Relaxed point defects in BaO (P63/mmc)

Each is one defect in a periodic cell, named by the atoms that it adds and removes. Nearby atoms may have rearranged, and its site needn't be the most stable one. Unless it was free, the lattice is the bulk crystal's, which may come from another functional.

One interstitial O atom (Ba24O25, charge -2), loosely relaxed in r2SCAN+rVV10:
49
Lattice="4.5191 7.8273 -5.5528 -9.0382 0 -5.5528 -4.5191 7.8273 5.5528" pbc="T T T"
O -6.693 6.589 -6.962
O -2.356 6.556 -6.966
O -4.496 10.326 -6.967
Ba -4.535 5.143 -6.918
Ba -2.181 9.147 -6.915
Ba -6.829 9.185 -6.919
O -8.971 5.147 -4.253
O 0.029 5.307 -4.252
O -4.606 13.022 -4.251
Ba -9.009 2.4 -4.235
Ba -6.748 6.477 -4.18
Ba -2.232 6.571 -4.184
Ba 2.429 6.648 -4.235
Ba -4.569 10.431 -4.184
Ba -6.968 14.428 -4.236
Ba -4.392 2.609 -4.11
O -4.462 5.233 -4.109
O -6.79 9.078 -4.111
O -2.292 9.172 -4.11
Ba -9.093 10.334 -4.109
Ba -0.054 10.543 -4.111
O -6.585 1.376 -3.997
O 2.105 9.257 -4
O -9.066 12.847 -3.995
O 0.032 2.807 -1.569
O -11.134 6.399 -1.566
O -2.444 14.274 -1.566
O -6.742 6.484 -1.454
O -2.241 6.572 -1.454
O -4.564 10.422 -1.457
Ba -8.977 5.107 -1.445
Ba -4.467 5.224 -1.379
Ba 0.067 5.322 -1.448
Ba -6.796 9.087 -1.377
Ba -2.282 9.172 -1.377
Ba -4.638 13.046 -1.447
Ba -2.06 1.219 -1.322
O -4.421 2.633 -1.311
Ba -11.466 9.005 -1.321
O -9.062 10.34 -1.309
O -0.064 10.509 -1.309
Ba -0.019 13.258 -1.325
O -13.554 7.825 -0.001
O -4.534 5.323 1.399
Ba -6.845 6.507 1.36
Ba -2.207 6.472 1.357
O -6.676 9.096 1.398
O -2.333 9.067 1.397
Ba -4.494 10.502 1.357

One interstitial Ba atom (Ba25O24, charge +1, atomic moments summing to 0.3 μB), relaxed in r2SCAN+rVV10:
49
Lattice="4.5191 7.8273 -5.5528 -9.0382 0 -5.5528 -4.5191 7.8273 5.5528" pbc="T T T"
Ba -4.48 5.345 -6.979
Ba -6.685 9.038 -6.973
Ba -2.382 9.102 -6.98
O -6.885 6.414 -6.881
O -2.11 6.482 -6.884
O -4.553 10.584 -6.891
O -6.904 1.303 -4.319
Ba -4.633 2.663 -4.254
O 2.335 9.028 -4.323
O -8.978 13.166 -4.301
O -4.563 5.247 -4.226
O -2.26 9.075 -4.239
O -6.728 9.164 -4.236
Ba 0.015 10.304 -4.249
Ba -8.932 10.516 -4.249
Ba -2.283 6.473 -4.145
Ba -6.801 6.573 -4.148
Ba -4.458 10.438 -4.144
Ba -9.102 2.852 -4.02
O -0.087 5.065 -4.046
O -9.12 5.377 -4.043
Ba 2.085 6.35 -4.019
O -4.338 13.043 -4.044
Ba -6.53 14.288 -4.018
Ba -2.5 1.373 -1.545
O -4.698 2.608 -1.517
Ba -11.107 9.3 -1.545
O 0.094 10.273 -1.517
O -8.94 10.596 -1.515
Ba 0.064 12.799 -1.542
Ba -4.565 5.212 -1.416
Ba -2.228 9.088 -1.416
Ba -6.753 9.175 -1.415
O -0.047 2.48 -1.261
Ba -0.107 5.128 -1.309
Ba -9.049 5.358 -1.31
O -2.301 6.495 -1.326
O -6.767 6.573 -1.325
O -4.473 10.404 -1.333
Ba -4.388 12.987 -1.306
O -11.372 6.624 -1.24
O -2.125 14.357 -1.247
O -4.479 5.076 1.33
O -6.915 9.167 1.322
O -2.153 9.235 1.317
Ba -6.655 6.547 1.418
Ba -2.34 6.611 1.413
Ba -4.552 10.317 1.422
Ba -4.516 7.825 5.55

Ba in place of one O atom (Ba25O23, charge -4, atomic moments summing to 0.6 μB), loosely relaxed in r2SCAN+rVV10:
48
Lattice="4.5191 7.8273 -5.5528 -9.0382 0 -5.5528 -4.5191 7.8273 5.5528" pbc="T T T"
Ba -4.582 5.36 -6.954
O -6.982 6.426 -6.991
Ba -7.092 8.989 -6.956
Ba -4.363 10.373 -6.957
O -2.197 6.247 -6.947
Ba -1.754 8.825 -6.93
Ba -9.018 2.617 -4.405
O -6.671 1.236 -4.335
O -9.045 5.357 -4.337
O 2.231 9.097 -4.309
O -4.516 5.211 -4.179
O -0.001 5.161 -4.152
Ba -6.77 6.536 -4.18
Ba -2.277 6.501 -4.208
Ba 2.251 6.535 -4.19
Ba 0.021 10.43 -4.198
Ba -9.042 10.463 -4.174
O -9.091 13.036 -4.18
Ba -6.79 14.315 -4.158
Ba -4.535 2.624 -4.149
O -2.152 9.046 -3.991
O -6.888 9.108 -4.025
O -4.51 13.121 -4.023
Ba -4.51 10.426 -3.94
O -0.032 2.599 -1.469
Ba -2.229 1.161 -1.425
O -4.261 2.663 -1.417
Ba -4.678 5.179 -1.407
Ba -0.132 5.189 -1.431
Ba -9.06 5.611 -1.396
O -2.392 6.44 -1.403
O -11.355 6.729 -1.425
O -6.762 6.765 -1.385
Ba -2.342 9.027 -1.371
Ba -11.279 9.238 -1.418
Ba -6.829 9.278 -1.366
O -0.206 10.346 -1.363
O -9.072 10.578 -1.395
Ba 0.171 12.926 -1.395
Ba -4.392 13.076 -1.368
O -2.031 14.204 -1.424
O -4.513 10.444 -1.32
O -4.533 5.235 1.366
Ba -6.777 6.502 1.376
Ba -2.292 6.48 1.388
O -6.758 9.146 1.367
O -2.259 9.114 1.385
Ba -4.513 10.413 1.381

Ba in place of one O atom (Ba25O23, charge -1, atomic moments summing to 0.2 μB), loosely relaxed in r2SCAN+rVV10:
48
Lattice="4.5191 7.8273 -5.5528 -9.0382 0 -5.5528 -4.5191 7.8273 5.5528" pbc="T T T"
Ba -4.501 7.927 -8.291
O -6.715 6.578 -7.163
O -2.381 6.444 -7.147
Ba -4.598 5.059 -6.793
Ba -7.12 9.204 -6.769
Ba -1.825 9.062 -6.75
Ba -8.948 2.95 -4.324
O -0.173 5.294 -4.307
O -8.921 5.462 -4.331
Ba 2.083 6.481 -4.312
O -4.44 12.986 -4.304
Ba -6.675 14.18 -4.3
Ba -2.401 6.613 -4.198
Ba -6.642 6.669 -4.194
Ba -4.482 10.386 -4.189
O -4.514 5.107 -4.072
O -6.903 9.295 -4.05
Ba -4.539 2.518 -4.036
O 2.373 9.118 -3.967
O -2.085 9.241 -4.038
Ba -9.181 10.534 -4.046
Ba 0.174 10.547 -4.031
O -9.118 13.135 -3.987
O -6.793 1.192 -3.928
Ba -8.913 5.349 -1.48
Ba -0.015 5.457 -1.489
O -11.165 6.586 -1.489
O -2.343 6.6 -1.478
O -6.687 6.661 -1.48
Ba -4.615 13.054 -1.483
O -2.338 14.292 -1.491
O 0.009 2.877 -1.419
Ba -4.516 5.206 -1.351
Ba -2.334 9.202 -1.354
O -4.57 10.481 -1.442
Ba -2.069 1.263 -1.301
Ba -11.408 9.124 -1.305
Ba -6.828 9.197 -1.346
Ba 0.037 13.176 -1.349
O -4.238 2.586 -1.195
O -9.154 10.355 -1.205
O -0.171 10.582 -1.203
Ba -6.742 6.536 1.376
Ba -2.231 6.621 1.376
Ba -4.594 10.524 1.398
O -4.472 5.323 1.456
O -6.757 9.14 1.49
O -2.374 9.213 1.504

Ba in place of one O atom (Ba25O23, charge -3, atomic moments summing to 0.3 μB), loosely relaxed in r2SCAN+rVV10:
48
Lattice="4.5191 7.8273 -5.5528 -9.0382 0 -5.5528 -4.5191 7.8273 5.5528" pbc="T T T"
Ba -4.605 5.537 -6.969
O -7.068 6.428 -6.958
Ba -7.383 9.012 -6.971
Ba -1.343 9.103 -7.035
O -2.216 6.628 -6.929
Ba -4.341 9.359 -6.934
Ba -8.926 2.331 -4.362
O -6.37 1.266 -4.305
O -9.119 4.986 -4.269
O 2.05 9.07 -4.34
Ba -4.364 2.851 -4.231
O -0.083 5.093 -4.17
O -4.572 5.434 -4.151
Ba -6.948 6.482 -4.163
Ba 2.151 6.533 -4.164
Ba -2.262 6.602 -4.192
Ba -9.021 10.606 -4.171
Ba 0.031 10.626 -4.188
O -9.09 13.188 -4.231
Ba -6.749 14.367 -4.181
O -6.991 9.068 -4.021
O -2.022 9.113 -4.014
O -4.617 12.853 -4.046
Ba -4.535 10.214 -3.927
O 0.165 2.477 -1.452
O -3.97 2.928 -1.47
Ba -2.111 1.238 -1.418
Ba -9.085 5.049 -1.389
Ba -0.164 5.074 -1.409
Ba -4.621 5.392 -1.399
O -11.217 6.586 -1.409
O -6.996 6.595 -1.378
O -2.297 6.568 -1.368
Ba -2.288 9.146 -1.364
Ba -11.071 9.166 -1.417
Ba -6.903 9.162 -1.369
O -0.253 10.642 -1.407
O -8.974 10.755 -1.416
Ba -4.59 12.996 -1.366
Ba 0.006 13.183 -1.403
O -2.341 14.281 -1.412
O -4.597 10.389 -1.31
O -4.559 5.462 1.388
Ba -6.942 6.465 1.352
Ba -2.202 6.506 1.404
O -6.774 9.099 1.376
O -2.153 9.141 1.39
Ba -4.481 10.335 1.387

Ba in place of one O atom (Ba25O23, charge -5, atomic moments summing to 0.3 μB), loosely relaxed in r2SCAN+rVV10:
48
Lattice="4.5191 7.8273 -5.5528 -9.0382 0 -5.5528 -4.5191 7.8273 5.5528" pbc="T T T"
Ba -4.483 5.364 -6.954
O -6.892 6.261 -6.975
Ba -7.154 8.832 -6.961
Ba -2.004 8.981 -6.964
O -2.075 6.397 -6.913
Ba -4.633 10.54 -6.942
Ba -9.058 2.627 -4.383
O -9.045 5.38 -4.363
O 2.13 9.025 -4.362
O -6.713 1.279 -4.331
Ba -4.526 2.585 -4.174
O -4.463 5.156 -4.175
O 0.004 5.216 -4.18
Ba -6.733 6.486 -4.166
Ba -2.293 6.521 -4.189
Ba 2.312 6.5 -4.157
Ba -9.015 10.419 -4.18
Ba -0.023 10.433 -4.175
O -9.056 12.989 -4.177
Ba -6.817 14.36 -4.17
O -2.183 9.05 -4.005
O -6.866 9.066 -4.018
Ba -4.514 10.458 -3.965
O -4.521 13.22 -3.99
O -0.009 2.618 -1.474
Ba -2.168 1.17 -1.434
O -4.295 2.49 -1.444
Ba -4.657 5.075 -1.411
Ba -0.128 5.207 -1.433
Ba -8.994 5.753 -1.394
O -2.418 6.405 -1.379
O -11.419 6.758 -1.404
O -6.6 6.766 -1.385
Ba -2.327 8.994 -1.361
Ba -11.249 9.256 -1.428
Ba -6.796 9.256 -1.378
O -0.232 10.368 -1.376
O -9.023 10.595 -1.399
Ba 0.16 12.922 -1.395
Ba -4.388 13.034 -1.372
O -2.105 14.236 -1.401
O -4.469 10.439 -1.327
Ba -6.74 6.47 1.348
O -4.501 5.221 1.387
Ba -2.284 6.497 1.412
O -6.734 9.123 1.377
O -2.294 9.141 1.376
Ba -4.516 10.447 1.379
